Relaxed structures: P63/mmc Tm(0001) on Fm-3m Co2FeSi(111)

4 cells of Tm(0001) on 3 of Co2FeSi(111), with [2-1-10] along [1-21]; the film is strained by −3.6% and −3.6% in the plane and +3.2% along its normal. The learned potential PET-MAD placed the film on the substrate, for up to three pairs of terminations. DFT then relaxed up to 6 Å on each side of the interface, with the rest of the substrate held and the rest of the film rigid, and the same atoms of each slab alone.

The interface (24 Co, 12 Fe, 12 Si and 20 Tm atoms), relaxed in r2SCAN+rVV10:
68
Lattice="0 6.843 0 -5.9262 -3.4215 0 0 0 40.32" pbc="T T F"
Si -3.951 -2.281 7.254
Si -1.975 1.14 7.254
Si 0 4.562 7.254
Co -1.975 -1.14 8.06
Co -3.951 2.281 8.06
Co 0 2.281 8.06
Fe -3.951 0 8.867
Fe 0 0 8.867
Fe -1.975 3.421 8.867
Co -3.951 -2.281 9.673
Co -1.975 1.14 9.673
Co 0 4.562 9.673
Si -1.975 -1.14 10.48
Si -3.951 2.281 10.48
Si 0 2.281 10.48
Co -3.951 0 11.286
Co 0 0 11.286
Co -1.975 3.421 11.286
Fe -3.951 -2.281 12.093
Fe -1.975 1.14 12.093
Fe 0 4.562 12.093
Co -1.975 -1.14 12.899
Co -3.951 2.281 12.899
Co 0 2.281 12.899
Si -3.951 0 13.705
Si 0 0 13.705
Si -1.975 3.421 13.705
Co -5.923 1.136 14.497
Co -1.976 1.14 14.495
Co -3.947 4.562 14.497
Fe -3.949 2.283 15.335
Fe 0 2.274 15.335
Fe -1.968 5.699 15.335
Co -3.948 -0.004 16.083
Co -5.923 3.418 16.105
Co -1.972 3.419 16.101
Si -3.945 -2.275 16.907
Si -5.913 1.129 16.906
Si -1.98 1.131 16.904
Co -3.945 2.313 17.711
Co -0.028 2.256 17.712
Co -1.937 5.676 17.711
Fe -3.943 -0.007 18.536
Fe -5.919 3.413 18.594
Fe -1.969 3.414 18.594
Co -3.945 -2.162 19.203
Co -5.808 1.069 19.2
Co -2.076 1.068 19.198
Tm -0.511 1.965 20.779
Tm -3.946 2.872 20.783
Tm -1.435 5.383 20.789
Tm -3.937 -0.017 21.319
Tm -1.953 3.351 23.9
Tm -4.896 -1.817 23.994
Tm -1.932 -0.033 24.016
Tm -4.963 1.647 24.016
Tm -3.93 -0.073 26.776
Tm -0.967 1.638 26.776
Tm -3.93 3.348 26.776
Tm -0.967 5.059 26.776
Tm -4.913 -1.782 29.76
Tm -1.95 -0.071 29.76
Tm -4.913 1.64 29.76
Tm -1.95 3.35 29.76
Tm -3.928 -0.084 32.635
Tm -0.965 1.626 32.635
Tm -3.928 3.337 32.635
Tm -0.965 5.048 32.635

The strained slab of P63/mmc Tm(0001) alone (20 Tm atoms), relaxed in r2SCAN+rVV10:
20
Lattice="0 6.843 0 -5.9262 -3.4215 0 0 0 25.6" pbc="T T F"
Tm -3.929 -0.139 7.201
Tm -0.966 1.572 7.201
Tm -3.929 3.283 7.201
Tm -0.966 4.994 7.201
Tm -4.911 -1.838 9.982
Tm -1.948 -0.127 9.982
Tm -4.911 1.584 9.982
Tm -1.948 3.295 9.982
Tm -3.923 -0.124 12.801
Tm -0.959 1.586 12.801
Tm -3.923 3.297 12.801
Tm -0.959 5.008 12.801
Tm -4.905 -1.833 15.785
Tm -1.942 -0.122 15.785
Tm -4.905 1.588 15.785
Tm -1.942 3.299 15.785
Tm -3.92 -0.135 18.66
Tm -0.957 1.575 18.66
Tm -3.92 3.286 18.66
Tm -0.957 4.997 18.66

The slab of Fm-3m Co2FeSi(111) alone (24 Co, 12 Fe and 12 Si atoms), relaxed in r2SCAN+rVV10:
48
Lattice="0 6.843 0 -5.9262 -3.4215 0 0 0 25.6" pbc="T T F"
Co -3.951 -2.281 6.752
Co -1.975 1.14 6.752
Co 0 4.562 6.752
Fe -1.975 -1.14 7.558
Fe -3.951 2.281 7.558
Fe 0 2.281 7.558
Co -3.951 0 8.364
Co 0 0 8.364
Co -1.975 3.421 8.364
Si -3.951 -2.281 9.171
Si -1.975 1.14 9.171
Si 0 4.562 9.171
Co -1.975 -1.14 9.977
Co -3.951 2.281 9.977
Co 0 2.281 9.977
Fe -3.951 0 10.784
Fe 0 0 10.784
Fe -1.975 3.421 10.784
Co -3.951 -2.281 11.59
Co -1.975 1.14 11.59
Co 0 4.562 11.59
Si -1.975 -1.14 12.397
Si -3.951 2.281 12.397
Si 0 2.281 12.397
Co -3.951 0 13.203
Co 0 0 13.203
Co -1.975 3.421 13.203
Fe -3.951 -2.281 14.005
Fe -1.975 1.14 14.005
Fe 0 4.562 14.005
Co -1.975 -1.141 14.818
Co -3.951 2.281 14.818
Co 0 2.281 14.818
Si -3.952 0.001 15.641
Si -0.001 0.001 15.641
Si -1.977 3.422 15.641
Co -3.951 -2.28 16.362
Co -1.976 1.141 16.362
Co -0.001 4.563 16.362
Fe -1.976 -1.139 17.39
Fe -3.952 2.282 17.39
Fe -0.001 2.282 17.39
Co -3.953 0.002 17.968
Co -0.002 0.002 17.968
Co -1.977 3.423 17.968
Si -3.951 -2.28 18.666
Si -1.976 1.141 18.666
Si 0 4.563 18.666
